Relaxed surfaces of Er2BiO2 (I4/mmm)

Miller indices refer to the conventional cell with roughly a = 3.8 Å, c = 13.3 Å. A slab's termination, or an adsorbate's site, needn't be the most stable one. Unless it was free, the lattice is the bulk crystal's, which may come from another functional.

A (105) slab (12 Bi, 24 Er and 24 O atoms), relaxed in r2SCAN:
60
Lattice="3.8208 0 0 0 23.2968 0 0 0 28.4004" pbc="T T F"
Bi 0 23.149 7.829
O 0 16.941 8.127
O 1.91 4.986 8.229
Er 0 14.824 8.341
Er 1.91 2.83 8.685
Er 1.91 17.508 9.029
Er 0 5.631 9.059
O 1.91 15.272 9.16
O 0 3.505 9.465
Bi 1.91 8.507 9.706
Bi 0 20.365 9.751
O 0 13.486 10.073
Er 0 11.225 10.553
O 1.91 2.038 10.671
Er 1.91 23.144 10.788
Er 1.91 14.111 11.104
O 1.91 11.948 11.319
Er 0 2.635 11.531
O 0 0.457 11.719
Bi 0 17.172 11.802
Bi 1.91 5.44 12.074
O 0 10.426 12.525
O 1.91 22.148 12.741
Er 0 8.217 12.758
Er 1.91 19.972 12.778
Er 1.91 11.041 13.402
O 1.91 8.871 13.646
Er 0 22.73 13.643
O 0 20.532 13.709
Bi 0 13.914 13.931
Bi 1.91 2.232 14.469
O 1.91 18.911 14.692
O 0 7.275 14.755
Er 1.91 16.713 14.757
Er 0 5.105 14.998
Er 1.91 7.93 15.642
Er 0 19.471 15.622
O 0 17.295 15.66
O 1.91 5.72 15.875
Bi 0 10.706 16.326
Bi 1.91 22.271 16.599
O 1.91 15.689 16.681
Er 1.91 13.511 16.869
O 0 4.198 17.081
Er 0 2.035 17.296
Er 0 16.299 17.613
O 0 14.108 17.729
Er 1.91 4.921 17.847
O 1.91 2.66 18.327
Bi 1.91 19.078 18.65
Bi 0 7.639 18.695
O 1.91 12.641 18.936
O 0 0.874 19.24
Er 1.91 10.515 19.341
Er 0 21.935 19.371
Er 0 13.316 19.715
Er 1.91 1.322 20.059
O 0 11.16 20.171
O 1.91 22.502 20.273
Bi 1.91 16.294 20.571
